Relaxed structures: P3221 SiO2(01-11) on Cmcm InI(010)

2 cells of SiO2(01-11) on 3 of InI(010), with [2-1-10] along [100]; the film is strained by +3.3% and −0.4% in the plane and −0.2% along its normal. The learned potential PET-MAD placed the film on the substrate, for up to three pairs of terminations. DFT then relaxed up to 6 Å on each side of the interface, with the rest of the substrate held and the rest of the film rigid, and the same atoms of each slab alone.

The interface (24 I, 24 In, 72 O and 36 Si atoms), relaxed in r2SCAN+rVV10:
156
Lattice="0 4.8519 0 -14.133 0 0 0 0 57.6" pbc="T T F"
In -12.947 4.851 6.691
In -8.236 4.851 6.691
In -3.525 4.851 6.691
I -10.589 2.431 7.264
I -5.878 2.431 7.264
I -1.167 2.431 7.264
I -12.952 0 9.899
I -8.241 0 9.899
I -3.53 0 9.899
In -10.606 2.416 10.479
In -5.895 2.416 10.479
In -1.184 2.416 10.479
In -12.955 2.426 12.994
In -8.244 2.426 12.994
In -3.533 2.426 12.994
I -10.6 0 13.582
I -5.889 0 13.582
I -1.178 0 13.582
I -12.955 2.426 16.202
I -8.244 2.426 16.202
I -3.533 2.426 16.202
In -10.6 0 16.79
In -5.889 0 16.79
In -1.178 0 16.79
In -12.955 0 19.308
In -8.244 0 19.308
In -3.533 0 19.308
I -10.6 2.426 19.897
I -5.889 2.426 19.897
I -1.178 2.426 19.897
I -12.955 0 22.516
I -8.244 0 22.516
I -3.533 0 22.516
In -10.6 2.426 23.104
In -5.889 2.426 23.104
In -1.178 2.426 23.104
In -3.546 1.939 25.433
In -12.994 2.063 25.54
I -5.898 4.734 25.951
I -10.752 4.799 26.504
I -1.163 4.761 26.55
In -8.268 2.086 26.932
I -3.983 2.352 28.803
I -7.419 4.808 29.674
In -10.161 2.656 29.872
In -2.1 4.751 30.03
I -12.743 0.308 30.302
In -5.468 1.462 31.007
O -3.955 0.15 31.819
O -10.675 2.85 31.915
Si -13.198 0.513 32.749
O -0.32 1.531 32.892
O -2.161 3.416 32.923
O -9.217 0.903 32.954
Si -6.154 2.826 33.049
O -7.174 4.084 33.006
Si -10.495 1.911 33.164
Si -3.541 4.27 33.189
O -13.694 3.955 33.334
O -11.845 0.99 33.45
Si -0.777 2.917 33.603
O -4.728 3.263 33.698
Si -7.913 0.459 33.776
O -6.824 1.651 33.926
O -3.254 0.397 34.451
O -10.237 2.721 34.553
O -0.983 2.727 35.191
O -8.336 0.101 35.278
Si -3.516 0.425 36.052
Si -10.567 2.759 36.127
O -13.628 0.849 36.261
O -6.57 3.315 36.294
O -4.755 1.405 36.367
O -11.836 3.736 36.398
Si -0.795 1.792 36.503
Si -7.938 4.128 36.592
O -2.128 0.9 36.738
O -11.003 1.307 36.664
O -3.939 3.839 36.65
O -9.219 3.191 36.932
Si -12.253 0.338 36.955
Si -5.176 2.839 36.959
O -7.658 0.298 37.807
O -0.591 2.724 37.807
O -12.513 0.295 38.55
O -5.446 2.721 38.55
Si -7.913 0.374 39.401
Si -0.847 2.8 39.401
O -3.892 0.867 39.581
O -10.959 3.293 39.581
O -9.171 1.349 39.691
O -2.104 3.775 39.691
Si -5.211 1.78 39.837
Si -12.278 4.206 39.837
O -1.258 1.351 39.974
O -8.325 3.777 39.974
O -6.537 0.875 40.094
O -13.603 3.301 40.094
Si -2.511 0.371 40.268
Si -9.578 2.797 40.268
O -12.034 0.298 41.121
O -4.967 2.724 41.121
O -2.755 0.295 41.864
O -9.822 2.721 41.864
Si -12.289 0.374 42.715
Si -5.222 2.8 42.715
O -8.268 0.867 42.895
O -1.201 3.293 42.895
O -13.546 1.349 43.005
O -6.48 3.775 43.005
Si -9.587 1.78 43.15
Si -2.52 4.206 43.15
O -5.634 1.351 43.287
O -12.701 3.777 43.287
O -10.912 0.875 43.408
O -3.846 3.301 43.408
Si -6.887 0.371 43.582
Si -13.953 2.797 43.582
O -2.276 0.298 44.434
O -9.343 2.724 44.434
O -7.131 0.295 45.177
O -0.064 2.721 45.177
Si -2.592 0.406 46.011
O -12.707 0.769 46.04
Si -9.658 2.832 46.011
O -5.64 3.195 46.04
O -3.775 1.444 46.199
O -10.841 3.87 46.199
Si -13.895 1.779 46.429
Si -6.828 4.205 46.429
O -10.088 1.413 46.601
O -3.021 3.839 46.601
Si -11.342 0.397 46.864
O -1.202 0.926 46.933
Si -4.275 2.823 46.864
O -8.268 3.352 46.933
O -6.364 0.297 47.613
O -13.43 2.723 47.613
O -11.712 0.33 48.401
O -4.646 2.756 48.401
Si -1.482 0.603 48.916
Si -8.549 3.028 48.916
O -3.03 0.844 48.979
O -10.096 3.27 48.979
O -8.054 1.542 49.066
O -0.988 3.968 49.066
Si -6.785 0.533 49.171
Si -13.851 2.959 49.171
O -0.422 1.564 49.606
O -7.489 3.99 49.606
Si -4.156 1.886 49.747
Si -11.222 4.312 49.747
O -5.522 0.97 50.014
O -12.589 3.396 50.014
O -10.608 0.255 50.902
O -3.541 2.68 50.902

The strained slab of P3221 SiO2(01-11) alone (72 O and 36 Si atoms), relaxed in r2SCAN+rVV10:
108
Lattice="0 4.8519 0 -14.133 0 0 0 0 32" pbc="T T F"
O -4.22 0.3 6.612
O -11.33 2.678 6.62
O -2.187 3.396 7.447
O -9.261 0.96 7.459
O -0.222 1.528 7.629
O -7.3 3.938 7.623
Si -10.62 1.895 7.724
Si -3.539 4.341 7.712
Si -13.213 0.514 8.018
Si -6.147 2.929 7.994
O -6.697 1.479 8.138
Si -7.969 0.461 8.222
Si -0.903 2.896 8.225
O -13.77 3.92 8.164
O -11.726 0.753 8.402
O -4.665 3.198 8.365
O -3.098 0.281 9.104
O -10.167 2.708 9.1
O -8.226 0.23 9.797
O -1.176 2.654 9.797
Si -3.475 0.375 10.649
Si -10.543 2.807 10.647
O -13.618 0.882 10.752
O -6.552 3.299 10.754
O -4.738 1.372 10.907
O -11.803 3.806 10.905
Si -0.844 1.755 11.088
Si -7.905 4.18 11.089
O -11.009 1.396 11.272
O -3.94 3.812 11.265
O -2.122 0.829 11.437
O -9.19 3.262 11.432
Si -12.233 0.386 11.499
Si -5.166 2.805 11.499
O -7.655 0.299 12.345
O -0.589 2.725 12.345
O -12.51 0.295 13.088
O -5.443 2.721 13.088
Si -7.91 0.375 13.94
Si -0.844 2.801 13.94
O -3.889 0.867 14.12
O -10.956 3.293 14.12
O -9.168 1.35 14.229
O -2.101 3.776 14.229
Si -5.208 1.781 14.375
Si -12.275 4.207 14.375
O -1.256 1.352 14.512
O -8.322 3.778 14.512
O -6.534 0.876 14.633
O -13.6 3.302 14.633
Si -2.508 0.372 14.807
Si -9.575 2.798 14.807
O -12.031 0.299 15.659
O -4.964 2.725 15.659
O -2.752 0.295 16.402
O -9.819 2.721 16.402
Si -12.286 0.375 17.253
Si -5.219 2.801 17.253
O -8.265 0.867 17.433
O -1.199 3.293 17.433
O -13.543 1.35 17.543
O -6.477 3.776 17.543
Si -9.584 1.781 17.689
Si -2.517 4.207 17.689
O -5.631 1.352 17.826
O -12.698 3.778 17.826
O -10.909 0.876 17.947
O -3.843 3.302 17.947
Si -6.884 0.372 18.12
Si -13.95 2.798 18.12
O -2.274 0.299 18.973
O -9.34 2.725 18.973
O -7.128 0.295 19.716
O -0.061 2.721 19.716
Si -2.589 0.407 20.549
Si -9.655 2.833 20.549
O -12.704 0.77 20.579
O -5.637 3.196 20.579
O -3.772 1.444 20.738
O -10.839 3.87 20.738
Si -13.892 1.78 20.968
Si -6.825 4.205 20.968
O -10.085 1.414 21.14
O -3.018 3.84 21.14
Si -11.339 0.398 21.403
Si -4.272 2.824 21.403
O -1.199 0.927 21.471
O -8.265 3.353 21.471
O -6.361 0.298 22.151
O -13.427 2.724 22.151
O -11.709 0.331 22.94
O -4.643 2.757 22.94
Si -1.479 0.603 23.454
O -3.027 0.845 23.517
Si -8.546 3.029 23.454
O -10.094 3.271 23.517
O -8.051 1.543 23.604
O -0.985 3.969 23.604
Si -6.782 0.533 23.71
Si -13.849 2.959 23.71
O -0.419 1.565 24.145
O -7.486 3.991 24.145
Si -4.153 1.887 24.286
Si -11.219 4.313 24.286
O -5.519 0.971 24.553
O -12.586 3.397 24.553
O -10.605 0.255 25.441
O -3.538 2.681 25.441
